Relaxed structures from a DFT study of one H2O molecule in amorphous Al2SiO5

They can include metastable forms, forms that only their symmetry keeps from distorting, and reference structures, such as a clean host or a free molecule. Many lattices were held, and may come from another functional. Learned potentials proposed many of the starting structures, and made any amorphous part.

A cell of the film with one added H2O (28 Al, 2 H, 71 O and 14 Si atoms), relaxed in r2SCAN+rVV10:
115
Lattice="10.8393 -0.0528 -0.0692 -0.0423 11.0346 0.3796 -0.0398 0.3741 11.6081" pbc="T T T"
O 2.931 8.901 0.365
Al 4.493 9.597 0.371
O 4.123 0.259 0.524
Si 4.5 4.154 0.66
O 5.736 5.176 0.651
O 6.937 7.561 0.733
O 0.258 8.746 0.652
O 10.043 0.454 0.796
O 7.345 0.641 0.826
Al 9.778 9.768 0.759
Si 0.569 3.908 1.364
Si 1.681 9.012 1.371
O 10.163 2.912 1.739
O 1.86 3.098 1.825
O 0.405 5.403 1.8
Al 6.923 8.732 1.939
O 5.382 9.505 1.902
O 8.618 9.29 1.987
Si 10.145 1.348 2.11
O 7.029 2.983 2.128
Si 7.22 1.424 2.177
O 1.497 10.389 2.202
O 4.445 3.792 2.293
O 1.937 7.83 2.539
Al 4.442 10.895 2.695
O 6.038 0.653 3.033
O 8.694 1.183 2.981
Al 0.653 6.632 2.985
O 3.344 1.18 3.052
Al 3.075 2.919 3.05
Al 6.048 3.915 3.198
O 0.195 0.911 3.47
O 10.137 7.353 3.531
O 7.189 7.995 3.525
O 6.656 5.428 3.59
Al 8.924 8.494 3.597
O 4.679 7.115 3.774
O 3.456 9.741 3.759
Al 1.906 11.083 3.75
Al 3.123 7.823 3.951
Si 6.199 6.826 4.216
O 1.778 6.114 4.253
Al 9.423 0.486 4.533
O 5.774 2.861 4.601
O 2.793 3.684 4.575
O 9.084 9.791 4.741
Al 6.072 0.796 4.82
Si 2.008 4.892 5.301
O 7.798 0.966 5.468
O 5.407 10.165 5.495
O 2.082 10.879 5.523
O 2.938 8.228 5.697
Al 3.613 9.893 5.658
O 6.587 6.938 5.751
O 5.036 1.367 6.165
Si 5.336 3.034 6.226
O 0.766 4.304 6.179
O 10.3 11.12 6.39
O 5.338 4.679 6.469
O 2.837 5.696 6.5
Al 9.162 9.615 6.583
O 9.325 7.839 6.765
O 7.461 9.415 6.893
Al 7.501 7.621 7.012
Al 1.111 10.75 6.982
Al 7.61 1.357 7.216
O 6.806 2.951 7.171
Al 2.192 7.558 7.193
Al 5.751 9.758 7.259
O 3.965 2.982 7.355
Al 3.79 1.052 7.466
O 1.083 9.037 7.485
O 3.952 10.291 7.467
O 1.986 1.012 7.606
Al 3.801 4.763 7.646
Al 0.882 4.863 7.826
Al 6.505 4.742 7.866
O 0.726 6.611 7.852
O 7.706 6.083 8.046
Al 10.511 7.995 8.112
O 5.825 8.119 8.055
O 8.955 1.156 8.257
O 6.386 11.157 8.301
O 9.72 9.716 8.407
O 3.276 7.553 8.552
O 5.035 5.622 8.655
O 0.287 3.249 8.836
O 2.385 4.685 8.823
Si 4.767 7.243 8.941
Al 1.283 1.742 9.04
O 4.389 1.1 9.267
Si 5.875 0.366 9.43
O 9.576 4.951 9.356
Si 8.611 6.247 9.444
Si 9.661 10.973 9.388
O 6.806 3.901 9.464
O 9.551 7.494 9.518
O 0.297 0.477 9.612
H 6.781 2.891 9.645
O 6.851 1.5 9.993
Si 10.185 3.66 10.048
O 2.345 2.415 10.317
H 6.764 4.384 10.305
Al 2.245 4.214 10.492
O 5.14 7.401 10.507
O 7.538 6.109 10.627
O 9.163 2.703 10.71
O 5.583 10.096 10.666
O 8.855 10.681 10.837
Al 3.903 1.817 10.887
Al 8.272 1.268 11.041
O 0.527 4.223 11.23
O 4.766 3.212 11.393
Si 6.312 6.801 11.45
O 3.105 5.138 11.654

A cell of the film (28 Al, 70 O and 14 Si atoms), relaxed in r2SCAN+rVV10:
112
Lattice="10.8393 -0.0528 -0.0692 -0.0423 11.0346 0.3796 -0.0398 0.3741 11.6081" pbc="T T T"
O 2.881 8.946 0.373
Al 4.467 9.582 0.452
O 4.173 0.252 0.602
Si 4.486 4.136 0.673
O 5.721 5.149 0.738
O 0.196 8.836 0.727
O 7.41 0.705 0.785
O 6.969 7.433 0.772
Al 9.693 9.868 0.776
O 10.175 0.463 0.871
Si 0.577 3.916 1.351
Si 1.647 9.068 1.406
O 1.846 3.047 1.781
O 10.155 2.961 1.757
O 0.468 5.411 1.811
Al 6.895 8.606 1.984
O 8.539 9.295 2.01
O 5.361 9.409 1.976
Si 10.187 1.393 2.137
Si 7.263 1.407 2.173
O 7.005 2.957 2.19
O 4.383 3.771 2.314
O 1.547 10.431 2.259
O 1.942 7.867 2.556
Al 4.469 10.866 2.775
O 6.115 0.595 3.036
O 8.729 1.2 2.99
Al 0.653 6.673 2.97
O 3.366 1.181 3.129
Al 3.004 2.906 3.065
Al 5.956 3.831 3.216
O 0.231 1.008 3.533
O 10.118 7.36 3.522
O 7.206 7.915 3.643
Al 8.944 8.543 3.614
O 6.597 5.321 3.667
O 3.455 9.716 3.822
Al 1.898 11.12 3.805
O 4.698 7.125 4.028
Al 3.085 7.803 4.039
O 1.782 6.201 4.274
Si 6.221 6.728 4.301
O 2.608 3.708 4.547
Al 9.471 0.572 4.574
O 5.622 2.695 4.6
O 9.163 9.859 4.73
Al 6.157 0.843 4.838
Si 1.906 4.943 5.312
O 7.862 1.051 5.507
O 5.359 10.292 5.499
O 2.071 10.899 5.573
Al 3.589 9.917 5.681
O 2.9 8.261 5.791
O 6.762 6.613 5.88
O 5.077 4.68 6.118
Si 5.355 3.063 6.234
O 0.638 4.425 6.199
O 10.323 11.162 6.446
O 5.521 1.389 6.533
O 2.735 5.702 6.538
Al 9.162 9.689 6.576
O 7.428 9.397 6.667
O 9.376 7.909 6.785
O 6.85 3.343 7.094
Al 6.494 5.216 7.115
Al 7.593 7.687 7.053
Al 1.124 10.805 7.054
Al 5.78 9.796 7.24
Al 7.413 1.501 7.264
O 3.975 2.927 7.273
Al 2.179 7.629 7.312
Al 3.852 1.051 7.549
O 3.984 10.342 7.463
O 2.045 1.046 7.634
Al 3.767 4.724 7.573
O 1.081 9.118 7.64
Al 0.866 4.934 7.865
O 0.739 6.69 7.97
O 5.868 8.117 7.955
O 7.735 6.147 8.068
Al 10.484 8.072 8.203
O 8.83 1.274 8.258
O 5.145 5.605 8.361
O 9.542 9.764 8.422
O 6.509 10.941 8.443
O 3.361 7.538 8.587
O 0.335 3.237 8.848
O 2.424 4.657 8.821
Si 4.868 7.184 8.867
Al 1.301 1.731 9.064
O 9.669 4.965 9.242
O 4.351 0.971 9.309
Si 9.546 11.071 9.354
O 0.236 0.481 9.494
Si 8.628 6.199 9.462
O 9.498 7.505 9.564
O 6.684 1.578 9.918
Si 5.833 11.308 9.868
Si 10.206 3.675 10.02
O 2.369 2.375 10.345
O 5.329 7.226 10.402
Al 2.272 4.176 10.499
O 9.148 2.775 10.703
O 7.641 5.9 10.686
O 5.591 10.037 10.784
O 8.8 10.828 10.845
Al 8.1 1.432 10.889
Al 3.942 1.776 10.919
O 0.535 4.238 11.217
O 4.746 3.205 11.402
Si 6.415 6.645 11.458
O 3.106 5.14 11.652

A cell of the film with one added H2O (28 Al, 2 H, 71 O and 14 Si atoms), relaxed in r2SCAN+rVV10:
115
Lattice="10.927 -0.2138 -0.2099 -0.2138 11.1289 -0.0588 -0.2099 -0.0588 11.3736" pbc="T T T"
O 1.274 4.67 0.03
O 2.968 0.125 0.099
O 9.633 4.738 0.073
Al 5.725 8.325 0.083
O 3.802 4.399 0.219
Al 8.451 3.464 0.296
O 6.949 4.364 0.441
O 10.647 2.106 0.49
O 2.617 6.755 0.718
Si 3.142 9.815 0.685
Al 1.217 1.088 0.799
Al 5.348 3.759 0.913
Si 2.499 5.138 0.877
Si 1.216 7.599 0.89
O 1.667 9.127 0.907
Al 6.814 1.081 1.149
Al 6.632 6.075 1.152
O 8.314 6.763 1.302
O 8.286 2.037 1.42
Al 9.859 5.952 1.365
O 2.26 2.078 1.744
O 6.139 7.824 1.747
O 5.645 2.29 1.823
O 8.598 9.61 1.836
O 0.054 0.28 2.008
Al 9.951 1.633 2.034
O 6.188 10.866 2.07
O 5.448 5.11 2.234
O 0.569 6.874 2.237
O 3.718 9.9 2.196
Al 7.797 8.155 2.295
O 2.355 4.778 2.466
O 9.477 4.89 2.701
Si 9.798 10.241 2.657
Al 1.787 3.126 2.993
Si 4.978 10.423 3.022
O -0.004 2.981 3.26
O 9.361 0.523 3.499
Al 5.681 2.201 3.605
O 10.438 9.157 3.571
Al 1.805 6.26 3.721
O 4.663 0.711 3.824
Si 10.362 4.169 3.798
O 8.107 7.631 3.913
Al 4.972 5.304 3.95
O 7.25 1.916 4.205
O 5.404 9.379 4.187
O 2.508 2.456 4.438
O 3.493 6.17 4.402
O 1.892 10.541 4.418
O 4.91 3.526 4.496
O 0.787 5.079 4.476
Al 3.02 0.759 4.625
O 1.676 7.768 4.71
Si 8.312 0.87 4.771
O 6.215 6.108 4.904
Al 0.813 9.305 4.881
O 9.467 3.732 5.038
O 7.421 10.63 5.146
Si 7.559 6.976 5.238
Si 6.183 9.703 5.599
Al 3.674 2.913 5.691
H 5.272 6.938 5.729
Al 2.994 7.524 5.893
O 9.139 1.407 6.055
O 7.092 8.385 6.186
O 3.642 1.194 6.271
O 8.479 6.188 6.269
O 4.722 7.588 6.26
Si 9.75 2.881 6.371
O 0.199 9.46 6.51
O 5.203 10.308 6.674
O 3.387 4.08 6.833
O 2.763 9.123 6.909
O 0.382 2.972 6.957
H 5.122 7.586 7.245
O 2.497 6.546 7.256
Al 3.647 10.838 7.313
O 8.809 3.654 7.478
Si 1.282 9.4 7.677
Si 3.045 5.23 7.874
Al 8.706 5.641 7.905
Al 7.339 8.415 8.046
O 1.872 10.858 8.206
O 6.3 2.096 8.387
O 5.92 7.449 8.378
Al 1.145 3.068 8.494
O 7.291 10.082 8.524
O 8.732 7.476 8.596
Al 7.584 3.227 8.681
O 7.232 4.987 8.823
O 10.25 5.555 8.869
O 0.748 8.508 8.91
O 2.004 4.578 8.956
O 4.342 5.079 8.961
O 4.32 0.391 9.052
O 2.525 2.272 9.298
Al 5.848 5.997 9.305
Al 10.377 7.313 9.287
Si 5.465 1.413 9.576
O -0.221 3.055 9.553
Al 2.344 0.564 9.789
Al 3.47 3.67 9.909
O 8.356 2.6 10.117
Si 7.388 10.445 10.083
Al 10.613 4.396 10.175
Al 9.973 1.449 10.258
O 0.659 0.743 10.437
O 8.977 0.012 10.49
O 4.875 2.647 10.506
O 6.431 0.582 10.706
O 6.865 9.188 10.905
O 5.702 6.552 10.952
O 3.976 8.978 11.143
O -0.254 7.307 11.262

A cell of the film with one added H2O (28 Al, 2 H, 71 O and 14 Si atoms), relaxed in r2SCAN+rVV10:
115
Lattice="10.927 -0.2138 -0.2099 -0.2138 11.1289 -0.0588 -0.2099 -0.0588 11.3736" pbc="T T T"
O 3.08 0.198 0.118
O 1.255 4.722 0.074
O 9.612 4.74 0.08
Al 5.671 8.245 0.066
Al 8.444 3.444 0.246
O 3.822 4.406 0.185
O 10.592 2.081 0.396
O 6.946 4.341 0.467
O 2.649 6.793 0.628
Si 3.176 9.856 0.656
Al 1.173 1.181 0.799
Si 2.538 5.177 0.839
O 1.686 9.175 0.834
Al 5.341 3.757 0.934
Si 1.263 7.64 0.853
Al 6.783 1.088 1.18
Al 6.619 6.047 1.18
Al 9.875 6.029 1.288
O 8.285 6.761 1.31
O 8.235 2.07 1.41
O 2.17 2.205 1.758
O 5.59 2.278 1.836
O 6.09 7.796 1.754
O 8.609 9.525 1.809
Al 9.895 1.61 1.939
O 0.044 0.284 2.014
O 6.21 10.877 2.142
O 0.648 6.941 2.228
O 3.747 9.864 2.178
O 5.444 5.092 2.277
Al 7.741 8.127 2.327
O 2.482 4.861 2.439
Si 9.757 10.239 2.627
O 9.586 5.071 2.721
O 10.795 2.751 2.996
Si 4.963 10.425 3.042
Al 1.714 3.247 3.05
O 9.233 0.51 3.39
Al 5.588 2.229 3.61
Al 1.783 6.276 3.646
Si 10.373 4.18 3.74
O 10.351 9.233 3.66
O 4.603 0.71 3.814
Al 4.933 5.353 3.985
O 7.945 7.652 3.976
O 7.164 1.952 4.216
O 0.967 4.847 4.292
O 5.362 9.415 4.258
O 2.398 2.368 4.428
O 3.491 6.383 4.376
O 1.949 10.376 4.376
O 4.774 3.541 4.494
Al 2.947 0.684 4.591
Si 8.272 0.912 4.692
O 1.456 7.635 4.825
Al 0.749 9.278 4.915
O 6.095 6.086 5.017
O 9.536 3.935 5.063
O 7.43 10.694 5.224
Si 7.398 6.975 5.308
Si 6.191 9.753 5.639
Al 3.562 2.845 5.668
O 9.235 1.507 5.843
Al 2.954 7.509 5.78
O 3.574 1.127 6.246
O 6.949 8.394 6.247
Si 9.777 2.967 6.322
O 8.389 6.238 6.32
O 0.223 9.555 6.563
O 5.214 10.308 6.74
O 3.207 3.972 6.832
O 2.794 9.062 6.797
O 0.394 3.013 6.949
O 3.152 6.583 7.206
Al 3.665 10.85 7.336
O 8.807 3.655 7.44
H 10.106 0.604 7.516
Si 1.349 9.336 7.673
Si 3.24 5.18 7.863
Al 8.693 5.665 7.929
Al 7.287 8.384 8.117
H 8.874 -0.063 8.286
O 9.594 0.634 8.339
O 1.976 10.744 8.265
O 6.33 2.063 8.4
Al 1.206 3.195 8.465
O 5.937 7.432 8.504
O 8.763 7.504 8.61
O 7.42 10.084 8.621
Al 7.616 3.203 8.658
O 0.827 8.361 8.845
O 4.507 4.883 8.908
O 7.29 4.959 8.875
O 10.247 5.535 8.891
O 2.104 4.698 8.952
O 4.337 0.416 9.055
O 2.542 2.301 9.26
Al 5.894 5.962 9.333
Al 10.391 7.285 9.293
Si 5.502 1.395 9.603
O -0.129 3.074 9.553
Al 2.395 0.587 9.806
Al 3.538 3.636 9.907
Al 9.977 1.347 10.093
O 8.382 2.574 10.081
Al 10.604 4.356 10.206
Si 7.403 10.396 10.229
O 0.72 0.707 10.455
O 4.904 2.607 10.543
O 8.946 -0.027 10.75
O 6.419 0.536 10.75
O 6.826 9.104 10.924
O 5.631 6.461 10.994
O 3.973 8.985 11.105
O -0.273 7.324 11.296

A cell of the film with one added H2O (28 Al, 2 H, 71 O and 14 Si atoms), relaxed in r2SCAN+rVV10:
115
Lattice="10.927 -0.2138 -0.2099 -0.2138 11.1289 -0.0588 -0.2099 -0.0588 11.3736" pbc="T T T"
H 9.332 8.796 -0.226
O 2.859 0.075 0.026
Al 5.761 8.325 -0.016
O 1.402 4.597 0.093
O 9.709 4.752 0.21
Al 8.506 3.48 0.325
O 3.894 4.393 0.287
O 10.632 2.083 0.493
O 7.013 4.384 0.524
Si 3.117 9.778 0.605
Al 1.193 1.089 0.73
O 1.678 9.012 0.822
O 2.755 6.696 0.929
Si 1.31 7.462 0.855
Al 5.422 3.77 0.979
Si 2.593 5.078 0.978
Al 6.813 1.077 1.177
Al 6.633 6.106 1.194
O 8.291 2.023 1.43
O 8.341 6.805 1.359
Al 9.813 5.896 1.557
O 2.253 2.04 1.704
O 6.135 7.875 1.692
O 8.6 9.603 1.778
O 5.665 2.287 1.87
O 0.048 0.25 1.97
Al 9.95 1.615 2.032
O 3.69 9.914 2.115
O 6.182 10.847 2.087
O 0.551 6.83 2.213
O 5.465 5.132 2.291
Al 7.748 8.196 2.334
O 2.405 4.717 2.569
Si 9.791 10.226 2.626
O 9.404 4.897 2.891
Al 1.779 3.057 2.972
Si 4.928 10.404 2.986
O -0.01 2.991 3.229
O 9.362 0.501 3.487
O 10.378 9.108 3.539
Al 5.662 2.183 3.649
Al 1.762 6.237 3.715
O 4.633 0.689 3.805
Si 10.366 4.118 3.881
Al 4.936 5.314 4.001
O 7.923 7.671 3.958
O 5.285 9.349 4.182
O 7.227 1.866 4.258
O 1.881 10.481 4.263
O 2.44 2.383 4.434
O 3.485 6.31 4.405
O 4.829 3.505 4.496
O 0.787 5.058 4.528
Al 2.989 0.698 4.599
O 1.553 7.716 4.737
Si 8.31 0.814 4.778
Al 0.777 9.307 4.823
O 6.103 6.05 5.003
O 9.516 3.578 5.092
O 7.417 10.538 5.058
Si 7.397 6.945 5.273
Si 6.145 9.691 5.55
Al 3.598 2.865 5.684
Al 2.983 7.526 5.77
O 9.142 1.28 6.081
O 3.605 1.149 6.242
O 8.425 6.176 6.216
O 6.857 8.327 6.204
Si 9.749 2.753 6.447
O 0.23 9.597 6.445
O 5.188 10.321 6.626
O 2.801 9.107 6.746
O 3.283 4.016 6.833
O 0.371 2.847 7.08
O 3.138 6.619 7.213
Al 3.676 10.861 7.312
O 8.802 3.559 7.487
Si 1.325 9.393 7.581
Si 3.218 5.212 7.873
Al 8.678 5.769 7.885
Al 7.162 8.434 8.055
O 1.965 10.799 8.184
O 6.304 2.144 8.411
O 5.814 7.513 8.54
O 8.647 7.559 8.478
O 7.175 10.135 8.475
Al 1.128 3.24 8.577
Al 7.591 3.28 8.697
O 0.787 8.447 8.746
O 7.261 5.032 8.816
O 10.182 5.688 8.827
O 2.055 4.749 8.935
O 4.321 0.457 9.041
O 4.455 4.938 8.975
O 2.511 2.363 9.324
Al 5.866 6.012 9.313
Al 10.306 7.502 9.287
Si 5.472 1.457 9.59
Al 2.328 0.62 9.723
O -0.203 3.324 9.67
Al 3.507 3.688 9.98
Si 7.346 10.52 10.014
O 8.343 2.641 10.141
Al 9.972 1.629 10.206
O 8.983 0.096 10.318
O 0.622 0.84 10.332
H 9.704 9.881 10.276
Al -0.199 4.967 10.476
O 9.84 8.912 10.505
O 4.895 2.637 10.57
O 6.436 0.601 10.714
O 6.928 9.238 10.882
O 5.718 6.513 10.986
O 0.093 6.931 11.057
O 4.005 8.998 11.077

A cell of the film with one added H2O (28 Al, 2 H, 71 O and 14 Si atoms), relaxed in r2SCAN+rVV10:
115
Lattice="10.927 -0.2138 -0.2099 -0.2138 11.1289 -0.0588 -0.2099 -0.0588 11.3736" pbc="T T T"
Al 5.792 8.299 -0.014
O 3.069 0.166 0.104
Al 8.527 3.492 0.401
O 3.908 4.383 0.383
O 9.83 4.678 0.366
O 10.755 2.073 0.514
O 7.061 4.409 0.596
Si 3.228 9.835 0.66
Al 1.289 1.043 0.822
O 2.626 6.775 0.799
Si 2.553 5.155 0.894
Si 1.241 7.662 0.912
O 1.74 9.175 0.897
Al 5.471 3.805 1.066
Al 6.882 1.058 1.224
Al 6.656 6.137 1.243
O 8.332 6.839 1.384
O 8.36 2.026 1.467
Al 9.847 6.014 1.533
O 6.126 7.891 1.72
O 2.318 2.026 1.799
O 5.728 2.291 1.889
O 8.601 9.669 1.899
O 0.095 0.266 2.073
Al 10.022 1.631 2.054
O 3.769 9.898 2.185
O 6.229 10.886 2.205
O 5.487 5.161 2.329
O 0.575 6.958 2.287
Al 7.743 8.238 2.353
O 2.255 4.79 2.472
Si 9.8 10.269 2.735
O 9.434 5.029 2.911
Al 1.806 3.108 2.991
Si 4.966 10.433 3.08
O 0.016 3.071 3.224
O 9.403 0.58 3.56
Al 5.681 2.199 3.659
Al 1.703 6.328 3.711
O 10.353 9.178 3.703
O 4.624 0.731 3.846
Si 10.351 4.176 3.866
Al 4.898 5.355 4.002
O 7.87 7.692 3.985
O 7.228 1.911 4.309
O 3.422 6.336 4.321
O 5.274 9.404 4.311
O 1.869 10.515 4.345
O 2.45 2.46 4.483
O 4.839 3.538 4.459
Al 2.968 0.748 4.627
O 0.738 5.163 4.586
Si 8.317 0.864 4.822
O 1.547 7.763 4.819
O 5.936 6.215 5.028
Al 0.774 9.356 4.958
O 9.51 3.587 5.068
O 7.44 10.58 5.093
Si 7.295 7.002 5.3
Al 3.676 2.876 5.698
Al 3.051 7.572 5.742
Si 6.18 9.757 5.652
H -0.071 6.037 6.093
O 9.108 1.33 6.152
O 3.596 1.166 6.274
O 8.217 6.152 6.255
O 6.883 8.387 6.274
Si 9.789 2.781 6.432
O 0.281 9.589 6.606
O 5.258 10.421 6.737
O 10.673 5.848 6.841
O 2.858 9.113 6.807
O 3.644 3.983 6.918
O 0.424 2.813 6.976
O 3.348 6.614 7.12
Al 3.71 10.896 7.362
O 8.913 3.64 7.513
H 0.533 5.709 7.526
Si 1.406 9.359 7.707
Si 3.248 5.225 7.824
Al 8.9 5.682 7.788
Al 7.321 8.388 8.105
O 2.053 10.774 8.301
O 1.789 4.878 8.435
O 6.454 2.114 8.475
Al 1.194 3.217 8.467
O 8.85 7.546 8.477
O 5.946 7.532 8.644
O 7.337 10.082 8.555
Al 7.692 3.308 8.74
O 7.288 5.025 8.819
O 0.894 8.37 8.874
O 4.374 0.539 9.088
O 4.304 5.034 9.128
O 10.129 5.555 9.167
O 2.576 2.467 9.35
Al 5.904 5.997 9.347
Al 10.409 7.322 9.318
Si 5.601 1.445 9.646
O -0.13 3.083 9.575
Al 2.462 0.666 9.8
Al 3.658 3.644 10.093
Si 7.482 10.441 10.105
O 8.482 2.713 10.195
Al 10.079 1.47 10.261
Al 10.636 4.354 10.314
O 0.77 0.766 10.435
O 9.063 0.051 10.471
O 5.029 2.652 10.62
O 6.52 0.573 10.773
O 5.715 6.475 11.031
O 6.974 9.202 10.965
O 4.046 8.999 11.104
O 1.31 4.606 11.187
O -0.226 7.416 11.304

A cell of the film with one added H2O (28 Al, 2 H, 71 O and 14 Si atoms), relaxed in r2SCAN+rVV10:
115
Lattice="10.927 -0.2138 -0.2099 -0.2138 11.1289 -0.0588 -0.2099 -0.0588 11.3736" pbc="T T T"
O 10.767 7.166 -0.205
O 2.976 0.113 0.019
O 1.305 4.789 -0.039
Al 5.713 8.289 0.004
O 9.614 4.73 0.1
O 3.796 4.381 0.212
Al 8.421 3.468 0.282
O 10.662 2.099 0.444
O 6.924 4.355 0.47
Si 3.154 9.79 0.581
Al 1.202 1.055 0.742
O 1.676 9.105 0.787
Al 5.333 3.754 0.947
Si 2.515 5.138 0.904
O 2.673 6.754 0.922
Si 1.229 7.573 0.879
Al 6.808 1.059 1.129
Al 6.576 6.076 1.18
Al 9.837 6.03 1.321
O 8.247 6.758 1.337
O 8.278 2.025 1.386
O 2.237 2.035 1.704
O 6.069 7.841 1.71
O 5.643 2.268 1.812
O 8.507 9.591 1.802
O 0.001 0.252 1.93
Al 9.937 1.617 1.979
O 3.761 9.861 2.079
O 6.204 10.861 2.081
O 5.39 5.111 2.256
O 0.583 6.888 2.26
Al 7.71 8.147 2.323
O 2.348 4.717 2.476
Si 9.736 10.213 2.57
O 9.517 4.961 2.689
Al 1.743 3.074 2.956
Si 4.966 10.389 2.976
O -0.048 2.972 3.212
O 10.416 9.092 3.413
O 9.335 0.488 3.454
Al 5.662 2.177 3.585
Al 1.719 6.265 3.681
O 4.643 0.681 3.766
Si 10.352 4.171 3.766
Al 4.906 5.33 3.98
O 7.936 7.634 3.958
O 7.224 1.891 4.209
O 5.346 9.361 4.183
O 1.993 10.388 4.175
O 2.423 2.351 4.392
O 4.819 3.497 4.425
O 3.445 6.329 4.396
Al 2.995 0.67 4.53
O 0.812 5.011 4.467
Si 8.308 0.846 4.745
Al 0.78 9.322 4.727
O 1.472 7.691 4.793
O 9.449 3.735 5.001
O 6.095 6.043 4.988
O 7.405 10.612 5.15
Si 7.391 6.94 5.285
Al 3.614 2.827 5.601
Si 6.161 9.694 5.582
Al 2.911 7.535 5.797
O 9.174 1.393 5.995
O 3.61 1.126 6.182
O 6.909 8.339 6.208
Si 9.751 2.88 6.329
O 8.389 6.206 6.299
O 0.17 9.83 6.271
O 5.132 10.238 6.643
O 3.374 4.007 6.736
O 2.661 9.109 6.796
O 0.39 3.009 6.918
O 3.161 6.617 7.235
Al 3.637 10.858 7.283
O 8.821 3.621 7.449
Si 1.151 9.597 7.494
Si 3.319 5.167 7.791
Al 8.706 5.707 7.938
Al 7.287 8.358 8.073
O 1.907 10.934 8.104
O 6.318 2.091 8.392
Al 1.166 3.175 8.44
O 5.928 7.405 8.467
O 7.271 10.058 8.489
O 8.758 7.476 8.618
Al 7.616 3.216 8.657
O 0.433 8.81 8.674
O 2.116 4.683 8.827
O 4.506 4.889 8.928
O 7.306 4.961 8.875
O 10.263 5.551 8.882
O 4.313 0.417 9.013
O 2.522 2.335 9.256
Al 5.917 5.961 9.33
Al 10.474 7.328 9.304
H 2.202 7.616 9.315
O -0.171 3.086 9.536
H 1.789 6.107 9.547
Si 5.484 1.395 9.572
Al 2.352 0.607 9.725
O 1.605 7.039 9.816
Al 3.536 3.637 9.914
Si 7.402 10.414 10.046
O 8.392 2.606 10.1
Al 9.981 1.455 10.207
Al 10.568 4.385 10.202
O 8.984 0.011 10.436
O 0.667 0.748 10.37
O 4.88 2.592 10.533
O 6.438 0.552 10.69
O 6.867 9.167 10.877
O 5.64 6.485 10.975
O 3.962 8.944 11.012

A cell of the film with one added H2O (28 Al, 2 H, 71 O and 14 Si atoms), relaxed in r2SCAN+rVV10:
115
Lattice="11.0109 -0.311 -0.2286 -0.3067 11.0118 0.2055 -0.2306 0.2105 10.8225" pbc="T T T"
Al 6.221 6.493 0.001
Si 9.324 2.662 0.09
O 7.976 6.279 0.084
O 1.288 3.596 0.299
O 9.758 4.305 0.291
H 10.099 10.174 0.339
O 7.779 2.282 0.445
Al 2.779 6.457 0.493
O 1.549 0.854 0.608
Al 0.162 7.846 0.721
O 1.15 9.306 0.652
O 10.311 1.814 0.999
O 5.47 1.028 1.161
O 1.096 6.398 1.224
Al 4.015 9.493 1.173
H 10.12 0.142 1.282
Al 0.404 4.809 1.299
O 3.685 7.772 1.253
O 10.141 10.217 1.339
O 7.693 -0.137 1.537
O 3.362 5.145 1.528
Si 7.084 1.388 1.617
Al 1.111 2.275 1.672
O 6.245 6.713 1.742
O 9.855 7.496 1.668
Al 8.133 6.818 1.877
Si 1.158 10.499 1.86
O 3.016 2.509 2.118
O 2.95 10.592 2.102
Al 4.079 1.116 2.32
O 5.408 9.159 2.298
Si 3.706 3.976 2.545
Al 4.876 7.399 2.555
O 0.714 3.855 2.714
O 5.247 3.678 2.787
O 7.96 8.473 2.755
Si 6.909 9.703 2.761
O 1.05 0.86 2.918
Al 9.821 8.77 3.016
O 7.241 2.008 3.055
O 8.298 5.553 3.079
O 0.832 9.364 3.102
O 4.904 1.099 3.842
Si 10.881 0.525 3.915
O 9.613 10.308 3.86
O 10.23 1.969 3.977
O 3.069 4.318 4.035
O 4.164 7.021 4.045
Al 6.086 2.842 4.09
O 6.637 10.253 4.227
Al 0.214 3.667 4.401
Si 8.53 4.955 4.515
O 10.352 7.793 4.466
Al 1.079 8.427 4.529
O 10.188 4.702 4.671
Al 2.982 5.973 4.686
O 1.414 6.716 4.743
O 7.422 3.883 5.03
Si 5.362 10.941 4.95
O 4.291 9.809 5.284
Al 10.659 6.343 5.462
O 0.666 0.687 5.595
O 5.068 3.271 5.564
O 1.393 3.398 5.707
O 8.692 6.114 5.736
Al 3.27 3.521 5.794
O 6.308 0.825 5.886
O 1.679 9.236 6.009
O 3.395 5.332 6.289
Al 3.393 9.093 6.534
O 6.317 5.773 6.576
Al 6.293 3.875 6.692
O 10.14 2.217 6.835
O 3.021 2.021 6.864
Al 0.909 2.105 6.907
Al 0.485 10.289 6.873
Si 7.776 6.381 7.076
Al 4.641 6.098 7.25
O 0.199 7.133 7.231
O 7.589 7.901 7.389
O 9.972 9.704 7.387
O 7.369 2.651 7.476
O 4.194 7.818 7.509
Al 6.61 0.721 7.561
Si 8.921 2.187 7.836
O 1.575 0.352 7.863
Si 3.397 0.84 7.949
O 3.424 10.214 7.91
O 8.45 0.564 8.004
O 5.092 4.456 8.064
O 6.049 10.03 8.233
O 8.297 5.499 8.325
O 5.086 1.24 8.368
Si 9.279 10.357 8.673
O 1.021 2.564 8.77
Al 7.093 8.746 8.781
Al 0.617 6.813 8.852
O 0.262 5.103 9.034
Al 4.605 9.273 8.98
O 2.809 4.374 9.227
O 9.239 2.748 9.314
O 10.59 0.092 9.443
Si 1.274 3.978 9.499
Si 4.397 4.287 9.548
Al 1.228 0.961 9.64
O 3.029 1.12 9.554
O 8.444 9.361 9.608
O 2.097 7.174 9.713
O 5.77 8.073 9.749
O 10.313 7.044 9.791
Al 9.025 5.831 9.88
Al 4.705 1.263 10.17
O 4.841 3.008 10.336
O 4.745 5.692 10.255
O 4.345 10.299 10.469
